Relaxed crystal structures

InGeI3 (R3c), relaxed in r2SCAN+rVV10:
{"group": "R3c", "cell": {"a": 8.115, "c": 20.911}, "sites": [["In", "6a", 0, 0, 0.284], ["Ge", "6a", 0, 0, 0.0009], ["I", "18b", 0.4194, -0.0021, 0.2355]]}

CsInGe2I6 (R3), relaxed in r2SCAN+rVV10:
{"group": "R3", "cell": {"a": 8.259, "c": 21.01}, "sites": [["In", "3a", 0, 0, 0.284], ["Cs", "3a", 0, 0, 0.7436], ["Ge", "3a", 0, 0, 0], ["Ge", "3a", 0, 0, 0.5067], ["I", "9b", 0.4353, -0.0055, 0.2384], ["I", "9b", 0.0003, -0.4675, 0.7352]]}

CsInGe2Br6 (R3), relaxed in r2SCAN+rVV10:
{"group": "R3", "cell": {"a": 7.727, "c": 19.87}, "sites": [["In", "3a", 0, 0, 0.284], ["Cs", "3a", 0, 0, 0.7488], ["Ge", "3a", 0, 0, 0.0015], ["Ge", "3a", 0, 0, 0.5086], ["Br", "9b", 0.4463, -0.0123, 0.2409], ["Br", "9b", 0.0054, -0.4769, 0.7359]]}

InSnI3 (R3c), relaxed in r2SCAN+rVV10:
{"group": "R3c", "cell": {"a": 8.419, "c": 21.359}, "sites": [["In", "6a", 0, 0, 0.307], ["Sn", "6a", 0, 0, 0.0081], ["I", "18b", 0.3998, 0.0117, 0.2539]]}

In2Te3Se2 (Cc), relaxed in r2SCAN:
{"group": "Cc", "cell": {"a": 4.364, "b": 16.421, "c": 13.459, "beta": 94.01}, "sites": [["In", "4a", 0, 0.0013, 0], ["In", "4a", 0.0397, 0.3756, 0.669], ["Te", "4a", 0.0461, 0.0194, 0.2145], ["Te", "4a", 0.0874, 0.312, 0.0882], ["Se", "4a", 0.4325, 0.3519, 0.9459], ["Se", "4a", 0.4965, 0.2719, 0.2285], ["Te", "4a", 0.4886, 0.1061, 0.9549]]}

InGaSe5 (Cc), relaxed in r2SCAN:
{"group": "Cc", "cell": {"a": 3.998, "b": 15.664, "c": 12.599, "beta": 92.85}, "sites": [["In", "4a", 0, -0.0042, 0], ["Ga", "4a", 0.0238, 0.3858, 0.6669], ["Se", "4a", 0.0276, 0.0254, 0.2126], ["Se", "4a", 0.1054, 0.3011, 0.0934], ["Se", "4a", 0.4416, 0.34, 0.9478], ["Se", "4a", 0.4947, 0.2558, 0.2321], ["Se", "4a", 0.4928, 0.1019, 0.9695]]}

InGaSe3S2 (Cc), relaxed in r2SCAN:
{"group": "Cc", "cell": {"a": 3.879, "b": 15.402, "c": 12.5, "beta": 92.75}, "sites": [["In", "4a", 0, -0.0013, 0], ["Ga", "4a", 0.0224, 0.3864, 0.6651], ["S", "4a", 0.0256, 0.03, 0.2043], ["Se", "4a", 0.0899, 0.3024, 0.0914], ["Se", "4a", 0.4435, 0.3419, 0.944], ["Se", "4a", 0.4953, 0.2569, 0.2318], ["S", "4a", 0.4937, 0.1001, 0.9767]]}

InGaSe3S2 (Cc), relaxed in r2SCAN+rVV10:
{"group": "Cc", "cell": {"a": 3.855, "b": 15.049, "c": 12.136, "beta": 92.39}, "sites": [["In", "4a", 0, 0.0016, 0], ["Ga", "4a", 0.02, 0.3851, 0.6761], ["S", "4a", 0.0215, 0.028, 0.2132], ["Se", "4a", 0.0713, 0.3051, 0.1026], ["Se", "4a", 0.434, 0.3401, 0.9495], ["Se", "4a", 0.4813, 0.2606, 0.2474], ["S", "4a", 0.4943, 0.1061, 0.9811]]}

InGaTeSe4 (Cc), relaxed in r2SCAN:
{"group": "Cc", "cell": {"a": 4.014, "b": 16.048, "c": 13.203, "beta": 92.86}, "sites": [["In", "4a", 0, -0.0021, 0], ["Ga", "4a", 0.0229, 0.387, 0.6583], ["Se", "4a", 0.0264, 0.0262, 0.202], ["Se", "4a", 0.0973, 0.2956, 0.0896], ["Te", "4a", 0.4652, 0.3355, 0.9389], ["Se", "4a", 0.493, 0.2505, 0.2223], ["Se", "4a", 0.4933, 0.1016, 0.97]]}

InGaSe3S2 (P1), relaxed in r2SCAN+rVV10:
{"group": "P1", "cell": {"a": 3.814, "b": 6.407, "c": 9.055, "alpha": 122.43, "beta": 89.99, "gamma": 73.23}, "sites": [["In", "1a", 0.614, 0.772, 0.603], ["Ga", "1a", 0.3689, 0.2408, 0.3981], ["S", "1a", 0.821, 0.3323, 0.5789], ["S", "1a", 0.1873, 0.6142, 0.3869], ["Se", "1a", 0.055, 0.0075, 0.0063], ["Se", "1a", 0.5546, 0.8301, 0.1221], ["Se", "1a", 0.3692, 0.2045, 0.8997]]}

InAlSe3S2 (Cc), relaxed in r2SCAN:
{"group": "Cc", "cell": {"a": 3.859, "b": 15.232, "c": 12.642, "beta": 92.54}, "sites": [["In", "4a", 0, -0.0019, 0], ["Al", "4a", 0.0164, 0.3854, 0.6593], ["S", "4a", 0.0222, 0.0347, 0.2009], ["Se", "4a", 0.0864, 0.3011, 0.0908], ["Se", "4a", 0.4466, 0.3402, 0.9439], ["Se", "4a", 0.5003, 0.2576, 0.2306], ["S", "4a", 0.4942, 0.1011, 0.9765]]}

In3Ga4AlSe12S8 (P1), relaxed in r2SCAN+rVV10:
{"group": "P1", "cell": {"a": 3.824, "b": 14.891, "c": 12.273, "alpha": 90.66, "beta": 92.73, "gamma": 90.34}, "sites": [["Al", "1a", -0.024, 0.0034, 0.0222], ["In", "1a", 0.4944, 0.5016, -0.003], ["In", "1a", 0.0073, 0.9981, 0.5067], ["In", "1a", 0.5012, 0.4993, 0.504], ["Ga", "1a", 0.0205, 0.3841, 0.6763], ["Ga", "1a", 0.5279, 0.8857, 0.6786], ["Ga", "1a", 0.02, 0.617, 0.1718], ["Ga", "1a", 0.5064, 0.1127, 0.1775], ["S", "1a", 0.0075, 0.0235, 0.2102], ["S", "1a", 0.5208, 0.5288, 0.2081], ["S", "1a", 0.0323, 0.9742, 0.715], ["S", "1a", 0.5252, 0.4724, 0.7149], ["S", "1a", 0.473, 0.0876, 0.9871], ["S", "1a", 0.9912, 0.6077, 0.9783], ["S", "1a", 0.4978, 0.8921, 0.4848], ["S", "1a", 0.992, 0.3927, 0.4837], ["Se", "1a", 0.0634, 0.3027, 0.0979], ["Se", "1a", 0.5729, 0.8121, 0.1], ["Se", "1a", 0.0712, 0.6949, 0.6028], ["Se", "1a", 0.5619, 0.1933, 0.5982], ["Se", "1a", 0.4308, 0.3371, 0.9475], ["Se", "1a", 0.9479, 0.8565, 0.9533], ["Se", "1a", 0.4355, 0.6602, 0.4492], ["Se", "1a", 0.9264, 0.1578, 0.4458], ["Se", "1a", 0.4769, 0.2611, 0.2436], ["Se", "1a", 0.9897, 0.7647, 0.2428], ["Se", "1a", 0.491, 0.7385, 0.7474], ["Se", "1a", 0.9799, 0.2363, 0.7434]]}

In3Ga4AlSe12S8 (P2), relaxed in r2SCAN+rVV10:
{"group": "P2", "cell": {"a": 7.168, "b": 13.06, "c": 7.174, "beta": 90.12}, "sites": [["In", "1a", 0, 0, 0], ["In", "1a", 0, 0.4991, 0], ["In", "1d", 0.5, 0.7528, 0.5], ["Ga", "1a", 0, 0.2534, 0], ["Ga", "1a", 0, 0.7541, 0], ["Ga", "1d", 0.5, 0.0031, 0.5], ["Ga", "1d", 0.5, 0.4924, 0.5], ["Al", "1d", 0.5, 0.254, 0.5], ["Se", "1b", 0, 0.3692, 0.5], ["Se", "1b", 0, 0.8776, 0.5], ["Se", "1c", 0.5, 0.1323, 0], ["Se", "1c", 0.5, 0.6239, 0], ["Se", "2e", 0.1817, 0.1364, 0.8121], ["Se", "2e", 0.182, 0.6354, 0.8112], ["Se", "2e", 0.3143, 0.6132, 0.3189], ["Se", "2e", 0.3221, 0.1287, 0.3234], ["S", "2e", 0.1652, 0.3658, 0.185], ["S", "2e", 0.167, 0.8672, 0.1851], ["S", "2e", 0.3167, 0.8878, 0.6643], ["S", "2e", 0.3219, 0.372, 0.6563]]}
